Relaxed structures from a DFT study of perovskite SrTiO3 with 1 La for Sr and 1 Li for Sr in 8 formula units; lowest arrangement found, stress-free

They can include metastable forms, forms that only their symmetry keeps from distorting, and reference structures, such as a clean host or a free molecule. Many lattices were held, and may come from another functional. Learned potentials proposed many of the starting structures, and made any amorphous part.

A crystal, started in the perovskite structure (LaLiSr6Ti8O24), loosely relaxed in PBEsol with the lattice free:
{"group": "Pm", "cell": {"a": 7.767, "b": 7.719, "c": 7.826, "beta": 90.16}, "sites": [["La", "1a", 0.9914, 0, 0.5105], ["Li", "1b", 0.4523, 0.5, 0.0916], ["O", "1a", 0.2337, 0, 0.7214], ["O", "1a", 0.2889, 0, 0.2574], ["O", "1a", 0.7215, 0, 0.2385], ["O", "1a", 0.773, 0, 0.7419], ["O", "1b", 0.2222, 0.5, 0.2288], ["O", "1b", 0.2604, 0.5, 0.7531], ["O", "1b", 0.7476, 0.5, 0.7314], ["O", "1b", 0.7922, 0.5, 0.2516], ["O", "2c", 0.0036, 0.2586, 0.7268], ["O", "2c", 0.005, 0.2125, 0.2626], ["O", "2c", 0.2372, 0.2312, 0.9941], ["O", "2c", 0.2641, 0.2622, 0.4922], ["O", "2c", 0.5031, 0.2291, 0.7503], ["O", "2c", 0.5034, 0.2884, 0.2295], ["O", "2c", 0.7444, 0.2403, 0.4916], ["O", "2c", 0.773, 0.2492, 0.9938], ["Sr", "1a", 0.4958, 0, 0.0039], ["Sr", "1a", 0.4995, 0, 0.5079], ["Sr", "1a", 0.9943, 0, 0.0032], ["Sr", "1b", 0.0006, 0.5, 0.5015], ["Sr", "1b", 0.4995, 0.5, 0.5108], ["Sr", "1b", 0.9972, 0.5, 0.9952], ["Ti", "2c", 0.2461, 0.2492, 0.2558], ["Ti", "2c", 0.25, 0.2524, 0.7595], ["Ti", "2c", 0.7409, 0.2544, 0.2504], ["Ti", "2c", 0.7443, 0.2536, 0.759]]}

A crystal, started in the perovskite structure (LaLiSr6Ti8O24), loosely relaxed in PBEsol with the lattice free:
{"group": "Pm", "cell": {"a": 7.763, "b": 7.724, "c": 7.829, "beta": 90.12}, "sites": [["La", "1b", 0.9922, 0.5, 0.4856], ["Li", "1a", 0.039, 0, 0.9035], ["O", "1a", 0.2298, 0, 0.2423], ["O", "1a", 0.2683, 0, 0.7671], ["O", "1a", 0.7013, 0, 0.7421], ["O", "1a", 0.7451, 0, 0.265], ["O", "1b", 0.1953, 0.5, 0.7334], ["O", "1b", 0.2473, 0.5, 0.2745], ["O", "1b", 0.728, 0.5, 0.2525], ["O", "1b", 0.7775, 0.5, 0.7545], ["O", "2c", 0.2237, 0.2388, 0.5045], ["O", "2c", 0.2523, 0.2716, 0.0021], ["O", "2c", 0.4871, 0.2823, 0.7403], ["O", "2c", 0.4887, 0.2394, 0.2649], ["O", "2c", 0.7227, 0.251, 0.0025], ["O", "2c", 0.7565, 0.2603, 0.5049], ["O", "2c", 0.9889, 0.2116, 0.7675], ["O", "2c", 0.9891, 0.2729, 0.2519], ["Sr", "1a", 0.491, 0, 0.494], ["Sr", "1a", 0.4961, 0, 0.9989], ["Sr", "1a", 0.9918, 0, 0.4856], ["Sr", "1b", 0.499, 0.5, 0.4897], ["Sr", "1b", 0.4996, 0.5, 0.996], ["Sr", "1b", 0.9964, 0.5, 0.9946], ["Ti", "2c", 0.2436, 0.2477, 0.2371], ["Ti", "2c", 0.2487, 0.2505, 0.7418], ["Ti", "2c", 0.7452, 0.2468, 0.238], ["Ti", "2c", 0.7523, 0.2451, 0.7465]]}

A crystal, started in the perovskite structure (LaLiSr6Ti8O24), relaxed in PBEsol with the lattice free:
{"group": "Amm2", "cell": {"a": 7.696, "b": 10.981, "c": 11.104}, "sites": [["La", "2b", 0.5, 0, 0.0075], ["Li", "2b", 0.5, 0, 0.5807], ["O", "2a", 0, 0, 0.2333], ["O", "2a", 0, 0, 0.7159], ["O", "2b", 0.5, 0, 0.2431], ["O", "2b", 0.5, 0, 0.7759], ["O", "4d", 0, 0.2396, 0.5159], ["O", "4e", 0.5, 0.229, 0.9741], ["O", "8f", 0.222, 0.1239, 0.8692], ["O", "8f", 0.2362, 0.1285, 0.366], ["O", "8f", 0.2634, 0.1233, 0.1159], ["O", "8f", 0.2855, 0.1242, 0.6192], ["Sr", "2a", 0, 0, 0.0055], ["Sr", "2a", 0, 0, 0.4951], ["Sr", "4d", 0, 0.2489, 0.25], ["Sr", "4e", 0.5, 0.2482, 0.2525], ["Ti", "4c", 0.2452, 0, 0.757], ["Ti", "4c", 0.2513, 0, 0.2559], ["Ti", "8f", 0.254, 0.2435, 0.5042]]}

A crystal, started in the perovskite structure (LaLiSr6Ti8O24), relaxed in r2SCAN+rVV10 with the lattice free:
{"group": "Amm2", "cell": {"a": 7.713, "b": 11.003, "c": 11.114}, "sites": [["La", "2b", 0.5, 0, 0.0062], ["Li", "2b", 0.5, 0, 0.5789], ["O", "2a", 0, 0, 0.2353], ["O", "2a", 0, 0, 0.718], ["O", "2b", 0.5, 0, 0.2429], ["O", "2b", 0.5, 0, 0.7736], ["O", "4d", 0, 0.2401, 0.5142], ["O", "4e", 0.5, 0.2303, 0.9761], ["O", "8f", 0.2246, 0.1237, 0.8692], ["O", "8f", 0.2375, 0.1283, 0.3663], ["O", "8f", 0.2618, 0.1237, 0.1165], ["O", "8f", 0.2833, 0.1241, 0.619], ["Sr", "2a", 0, 0, 0.0055], ["Sr", "2a", 0, 0, 0.4955], ["Sr", "4d", 0, 0.2487, 0.2497], ["Sr", "4e", 0.5, 0.2481, 0.2524], ["Ti", "4c", 0.2456, 0, 0.7564], ["Ti", "4c", 0.2515, 0, 0.256], ["Ti", "8f", 0.2539, 0.2433, 0.5039]]}

A crystal, started in the perovskite structure (LaLiSr6Ti8O24), relaxed in LDA with the lattice free:
{"group": "Amm2", "cell": {"a": 7.631, "b": 10.874, "c": 10.99}, "sites": [["La", "2b", 0.5, 0, 0.0063], ["Li", "2b", 0.5, 0, 0.5813], ["O", "2a", 0, 0, 0.2326], ["O", "2a", 0, 0, 0.7157], ["O", "2b", 0.5, 0, 0.2446], ["O", "2b", 0.5, 0, 0.7765], ["O", "4d", 0, 0.2399, 0.5172], ["O", "4e", 0.5, 0.2294, 0.9739], ["O", "8f", 0.2217, 0.1241, 0.8701], ["O", "8f", 0.2345, 0.1288, 0.3663], ["O", "8f", 0.264, 0.1232, 0.1167], ["O", "8f", 0.2861, 0.1238, 0.62], ["Sr", "2a", 0, 0, 0.0048], ["Sr", "2a", 0, 0, 0.4942], ["Sr", "4d", 0, 0.2491, 0.2494], ["Sr", "4e", 0.5, 0.2478, 0.2518], ["Ti", "4c", 0.2455, 0, 0.7558], ["Ti", "4c", 0.2512, 0, 0.2544], ["Ti", "8f", 0.2537, 0.2434, 0.503]]}
